Relaxed structures: Fm-3m K2SnCl6(100) on Fm-3m SrPo(100)

1 cell of K2SnCl6(100) on 2 of SrPo(100), with [01-1] along [001]; the film is strained by −2.5% and −2.5% in the plane and +2.5% along its normal. The learned potential PET-MAD placed the film on the substrate, for up to three pairs of terminations. DFT then relaxed up to 6 Å on each side of the interface, with the rest of the substrate held and the rest of the film rigid, and the same atoms of each slab alone.

The interface (24 Cl, 8 K, 12 Po, 4 Sn and 12 Sr atoms), relaxed in r2SCAN+rVV10:
60
Lattice="4.8193 4.8193 0 -4.8193 4.8193 0 0 0 53.76" pbc="T T F"
Po -0.01 4.826 6.978
Po 4.81 4.826 6.978
Sr -2.418 2.418 7.1
Sr 2.401 2.418 7.1
Sr -0.002 0.007 10.39
Po -2.414 2.414 10.417
Po 2.405 2.414 10.417
Sr -0.001 4.826 10.39
Po 0 0 13.788
Sr -2.41 2.41 13.788
Sr 2.41 2.41 13.788
Po 0 4.819 13.788
Sr 0 0 17.196
Po -2.41 2.41 17.196
Po 2.41 2.41 17.196
Sr 0 4.819 17.196
Po -0.008 4.809 20.597
Sr 2.411 7.212 20.55
Po 0.009 9.626 20.578
Sr -2.411 7.226 20.656
Po 2.414 7.156 23.824
Sr -0.044 4.768 24.031
Sr 0.04 9.582 23.983
Po -2.415 7.221 24.136
Cl 0.538 8.997 26.968
Cl -0.734 4.109 27.058
Cl 2.244 5.814 27.289
K 2.424 2.661 27.722
Sn -2.557 3.116 28.384
Cl -2.58 5.17 29.741
Cl 0.397 7.204 29.846
Cl -0.846 2.333 29.977
Cl 2.251 2.894 31.686
K -0.239 4.965 31.848
K -0.057 0.11 31.876
Cl -0.164 2.797 34.162
Sn 2.255 2.776 34.163
Cl -2.587 5.175 34.164
Cl 2.276 5.194 34.163
Cl -0.145 7.573 34.164
Cl 2.254 2.776 36.615
K -0.157 0.365 36.695
K -0.157 5.184 36.695
Cl -2.563 2.774 36.773
Sn -2.564 2.776 39.226
Cl -0.145 2.754 39.227
Cl -2.543 5.194 39.226
Cl 2.232 5.175 39.227
Cl -0.164 7.616 39.225
K -0.16 0.363 41.709
Cl -2.568 2.775 41.681
K -0.159 5.185 41.77
Cl 2.258 2.777 41.873
Cl -0.169 2.784 44.287
Sn 2.254 2.772 44.336
Cl -2.583 5.167 44.281
Cl 2.269 5.195 44.289
Cl -0.144 7.578 44.292
K -0.152 0.361 46.268
Cl 2.249 2.764 46.804

The strained slab of Fm-3m K2SnCl6(100) alone (24 Cl, 8 K and 4 Sn atoms), relaxed in r2SCAN+rVV10:
36
Lattice="4.8193 4.8193 0 -4.8193 4.8193 0 0 0 33.6" pbc="T T F"
Cl -2.572 2.744 6.69
K -0.153 5.154 7.226
Cl -0.15 2.738 9.206
Sn -2.572 2.75 9.159
Cl 2.227 5.145 9.217
Cl -2.55 5.175 9.201
Cl -0.177 7.582 9.202
Cl -2.573 2.758 11.621
K -0.166 0.345 11.725
Cl 2.248 2.753 11.817
K -0.166 5.162 11.776
Cl -0.17 2.776 14.268
Sn 2.249 2.755 14.269
Cl -2.593 5.154 14.27
Cl 2.271 5.174 14.269
Cl -0.15 7.552 14.27
Cl 2.248 2.755 16.721
K -0.162 0.345 16.801
K -0.163 5.163 16.801
Cl -2.569 2.753 16.879
Cl -0.15 2.733 19.333
Sn -2.57 2.755 19.332
Cl -2.549 5.174 19.332
Cl 2.226 5.154 19.334
Cl -0.17 7.595 19.331
K -0.166 0.342 21.815
Cl -2.574 2.754 21.787
K -0.165 5.164 21.876
Cl 2.252 2.756 21.979
Cl -0.175 2.763 24.393
Sn 2.248 2.751 24.442
Cl -2.588 5.146 24.387
Cl 2.263 5.174 24.395
Cl -0.149 7.558 24.398
K -0.158 0.34 26.374
Cl 2.243 2.743 26.91
